Relaxed structures from a DFT study of Cu on Al's site paired with one Al vacancy in Cu3Al (Pmmn)

They can include metastable forms and reference structures, such as a clean host or a free molecule. Learned potentials proposed many of the starting structures, and made any amorphous part.

A periodic cell (Al30Cu97), relaxed in r2SCAN:
127
Lattice="8.3747 0 8.9542 8.3747 0 -8.9542 8.3747 10.2772 0" pbc="T T T"
Al 14.655 7.727 -7.456
Cu 10.477 2.595 -7.434
Cu 12.555 2.569 -5.972
Al 12.563 5.133 -5.986
Cu 12.56 7.711 -5.975
Cu 16.747 7.712 -5.98
Cu 16.748 10.267 -5.95
Cu 6.309 1.293 -5.241
Cu 10.439 1.292 -5.242
Cu 10.466 3.849 -5.221
Cu 14.657 3.861 -5.212
Cu 10.463 6.417 -5.208
Cu 14.656 6.424 -5.217
Cu 14.66 9.003 -5.212
Cu 18.835 9.003 -5.213
Cu 8.374 1.284 -3.781
Cu 8.373 3.828 -3.767
Cu 12.557 6.422 -3.754
Cu 16.748 6.434 -3.751
Cu 12.558 8.991 -3.751
Cu 16.748 8.998 -3.76
Cu 12.562 1.291 -3.747
Cu 12.566 3.848 -3.742
Cu 6.287 0.005 -3.014
Cu 10.46 0.005 -3.015
Al 6.285 2.564 -2.994
Al 10.462 2.563 -2.995
Al 14.656 2.57 -2.974
Cu 10.462 5.128 -3
Cu 14.655 5.14 -2.988
Al 10.465 7.705 -2.972
Al 14.65 7.709 -2.978
Al 18.846 7.709 -2.978
Al 4.185 0.003 -1.506
Al 12.563 0.003 -1.506
Cu 4.182 2.569 -1.482
Cu 8.374 2.566 -1.501
Cu 12.566 2.568 -1.483
Cu 16.749 2.553 -1.457
Al 8.373 5.143 -1.504
Al 12.562 5.139 -1.504
Al 16.748 5.133 -1.51
Cu 8.373 7.711 -1.481
Cu 12.558 7.71 -1.494
Cu 16.749 7.707 -1.5
Cu 20.938 7.709 -1.494
Al 16.749 10.274 -1.504
Cu 2.078 1.29 -0.705
Cu 6.283 1.279 -0.748
Cu 10.466 1.279 -0.747
Cu 14.668 1.291 -0.706
Cu 14.651 3.849 -0.72
Cu 18.845 3.849 -0.72
Cu 6.286 3.857 -0.746
Cu 10.462 3.857 -0.746
Cu 6.277 6.42 -0.732
Cu 10.47 6.42 -0.732
Cu 14.659 6.413 -0.731
Cu 18.838 6.413 -0.73
Cu 10.465 9.004 -0.728
Cu 14.652 8.997 -0.741
Cu 18.846 8.996 -0.74
Cu 23.032 9.004 -0.728
Cu 4.179 1.296 0.737
Cu 8.374 1.287 0.729
Cu 12.568 1.297 0.737
Cu 4.189 3.851 0.734
Cu 8.373 3.85 0.73
Cu 12.558 3.851 0.733
Cu 16.748 3.87 0.732
Cu 8.373 6.435 0.721
Cu 12.563 6.428 0.729
Cu 16.748 6.422 0.737
Cu 20.933 6.428 0.729
Cu 12.555 8.998 0.73
Cu 16.749 8.979 0.721
Cu 20.94 8.998 0.73
Cu 8.373 9.024 0.754
Al 16.748 1.379 0.911
Cu 2.082 0.029 1.516
Cu 6.283 -0.001 1.48
Cu 10.465 0.001 1.483
Cu 14.665 0.03 1.517
Al 6.282 2.571 1.497
Al 10.464 2.571 1.498
Cu 14.645 2.595 1.52
Cu 6.286 5.143 1.485
Cu 10.461 5.143 1.486
Cu 14.659 5.121 1.502
Cu 18.837 5.12 1.503
Al 10.465 7.726 1.498
Al 14.653 7.701 1.495
Al 18.843 7.701 1.495
Al 4.191 0.006 2.972
Al 12.556 0.007 2.973
Cu 8.373 2.568 2.985
Cu 12.567 2.569 2.983
Al 8.373 5.145 2.971
Al 12.558 5.133 2.968
Al 16.748 5.051 2.966
Cu 12.562 7.711 2.979
Cu 16.749 7.685 2.972
Al 16.748 10.268 2.966
Cu 6.282 1.281 3.739
Cu 10.465 1.282 3.741
Cu 14.655 3.849 3.733
Cu 10.464 3.861 3.742
Cu 10.465 6.425 3.738
Cu 14.659 6.417 3.746
Cu 14.661 8.992 3.736
Cu 18.835 8.993 3.737
Cu 8.373 1.29 5.209
Cu 12.561 1.292 5.209
Cu 8.373 3.848 5.212
Cu 12.555 3.848 5.212
Cu 12.565 6.422 5.201
Cu 16.748 6.412 5.195
Cu 12.564 8.99 5.202
Cu 16.748 8.973 5.198
Cu 6.278 0.002 5.965
Cu 10.469 0.002 5.966
Al 10.465 2.569 5.981
Cu 10.465 5.14 5.966
Cu 14.658 5.129 5.954
Al 14.657 7.705 5.982
Al 16.748 10.262 7.42
Al 12.56 5.139 7.45

A periodic cell (Al30Cu97), relaxed in r2SCAN:
127
Lattice="8.3747 0 8.9542 8.3747 0 -8.9542 8.3747 10.2772 0" pbc="T T T"
Cu 10.48 2.577 -7.439
Al 14.66 7.727 -7.448
Cu 8.358 0.004 -5.964
Cu 12.556 2.569 -5.975
Al 12.563 5.138 -5.984
Cu 12.565 7.719 -5.974
Cu 16.744 7.733 -5.973
Cu 8.353 2.57 -5.948
Cu 10.453 1.282 -5.227
Cu 10.472 3.856 -5.223
Cu 14.658 3.859 -5.215
Cu 10.469 6.426 -5.205
Cu 14.655 6.416 -5.215
Cu 14.663 9.025 -5.214
Cu 18.835 9.001 -5.209
Cu 8.358 1.269 -3.774
Cu 8.365 3.832 -3.751
Cu 12.561 6.431 -3.752
Cu 12.57 9.004 -3.76
Cu 16.74 9.005 -3.76
Cu 12.556 1.29 -3.748
Cu 12.562 3.849 -3.744
Cu 16.749 6.43 -3.748
Cu 6.28 0.011 -3.023
Cu 10.467 0 -3.003
Al 6.281 2.55 -3.025
Al 10.465 2.564 -2.983
Al 14.653 2.571 -2.976
Cu 10.465 5.131 -2.998
Cu 14.654 5.142 -2.99
Al 10.471 7.713 -2.975
Al 14.655 7.715 -2.985
Al 18.837 7.708 -2.977
Al 12.563 0.003 -1.498
Cu 16.743 2.549 -1.467
Cu 4.179 2.565 -1.484
Cu 8.372 2.56 -1.501
Cu 12.569 2.567 -1.477
Al 8.372 5.139 -1.511
Al 12.563 5.134 -1.502
Al 16.749 5.123 -1.497
Cu 8.375 7.71 -1.48
Cu 12.564 7.707 -1.5
Cu 16.745 7.698 -1.497
Cu 20.936 7.71 -1.494
Al 12.56 10.272 -1.509
Al 16.745 10.268 -1.514
Cu 6.277 1.277 -0.755
Cu 6.28 3.856 -0.753
Cu 2.083 1.281 -0.721
Cu 10.472 1.275 -0.741
Cu 14.662 1.284 -0.709
Cu 14.653 3.841 -0.722
Cu 18.839 3.842 -0.715
Cu 10.467 3.858 -0.739
Cu 6.279 6.423 -0.729
Cu 10.469 6.42 -0.735
Cu 14.656 6.403 -0.729
Cu 18.841 6.409 -0.733
Cu 10.464 8.999 -0.73
Cu 14.655 8.985 -0.735
Cu 18.843 8.992 -0.738
Cu 23.028 9 -0.739
Cu 4.178 1.294 0.733
Cu 8.37 1.286 0.72
Cu 4.185 3.85 0.735
Cu 12.571 3.843 0.742
Cu 8.37 3.851 0.725
Cu 8.375 6.429 0.723
Cu 12.56 6.426 0.728
Cu 16.748 6.421 0.734
Cu 20.937 6.432 0.729
Cu 8.369 9.018 0.747
Cu 12.562 8.987 0.726
Cu 16.747 8.981 0.722
Cu 20.94 8.998 0.735
Cu 12.581 1.298 0.757
Al 16.744 1.339 0.828
Cu 16.74 3.862 0.754
Cu 2.095 0.011 1.506
Cu 6.28 0.001 1.478
Cu 14.658 0.019 1.52
Al 6.284 2.573 1.491
Al 10.462 2.567 1.495
Cu 14.642 2.569 1.538
Cu 6.283 5.144 1.484
Cu 10.467 5.135 1.49
Cu 14.65 5.122 1.505
Cu 18.844 5.127 1.498
Al 10.461 7.72 1.501
Al 14.656 7.696 1.498
Al 18.843 7.702 1.497
Cu 18.845 10.276 1.484
Al 4.19 0.006 2.971
Al 8.38 0 2.96
Al 12.59 0.033 2.989
Cu 8.376 2.572 2.979
Cu 12.572 2.571 2.988
Al 12.561 5.133 2.976
Al 16.745 5.123 2.98
Al 8.37 5.153 2.968
Cu 12.56 7.71 2.978
Cu 16.747 7.7 2.975
Cu 6.282 1.285 3.734
Cu 10.476 1.284 3.737
Cu 10.457 3.865 3.743
Cu 14.648 3.852 3.727
Cu 10.463 6.423 3.741
Cu 14.657 9.005 3.732
Cu 18.843 9 3.732
Cu 14.652 6.441 3.753
Cu 8.375 1.293 5.2
Cu 12.567 1.292 5.209
Cu 8.37 3.85 5.214
Cu 12.566 3.835 5.204
Cu 12.559 6.423 5.205
Cu 16.75 6.423 5.206
Cu 12.563 8.986 5.204
Cu 16.747 8.978 5.19
Cu 14.652 5.132 5.95
Cu 6.271 0.006 5.958
Cu 10.469 0.004 5.962
Al 10.462 2.571 5.977
Cu 10.471 5.133 5.967
Al 14.656 7.707 5.982
Al 12.559 5.136 7.45
Al 16.744 10.252 7.397
